Relaxed surfaces of SiO8TeCr (C2221)

Miller indices refer to the conventional cell with roughly a = 7.2 Å, b = 19.9 Å, c = 4.9 Å. A slab's termination, or an adsorbate's site, needn't be the most stable one. Unless it was free, the lattice is the bulk crystal's, which may come from another functional.

A (010) slab (4 Cr, 32 O, 4 Si and 4 Te atoms), relaxed in r2SCAN:
44
Lattice="4.8957 0 0 0 7.147 0 0 0 33.3606" pbc="T T F"
O 0.679 1.149 7.123
O 1.769 5.998 7.123
Cr 1.224 0 8.021
O 2.49 0.68 9.034
O 4.854 6.467 9.034
Te 3.672 0 10.363
O 4.544 1.696 10.39
O 2.799 5.451 10.39
O 1.224 3.573 11.23
O 2.448 0.717 11.68
Si 0 2.642 11.68
Si 2.448 4.505 11.68
O 0 6.43 11.68
O 3.672 3.573 12.129
Te 1.224 0 12.997
O 0.353 1.696 12.97
O 2.095 5.451 12.97
O 2.409 0.679 14.324
O 0.039 6.468 14.324
Cr 3.672 0 15.339
O 4.223 1.148 16.237
O 3.121 5.999 16.237
O 1.775 2.426 17.124
O 0.673 4.721 17.124
Cr 1.224 3.573 18.021
O 4.857 2.894 19.037
O 2.487 4.253 19.037
O 2.8 1.877 20.39
Te 3.672 3.573 20.364
O 4.543 5.27 20.39
O 1.224 0 21.232
Si 2.448 0.931 21.681
O 0 2.856 21.681
O 2.448 4.291 21.681
Si 0 6.216 21.681
O 3.672 0 22.13
O 2.096 1.878 22.971
Te 1.224 3.573 22.998
O 0.351 5.269 22.971
O 0.042 2.893 24.326
O 2.406 4.254 24.326
Cr 3.672 3.573 25.34
O 3.127 2.424 26.237
O 4.217 4.723 26.237
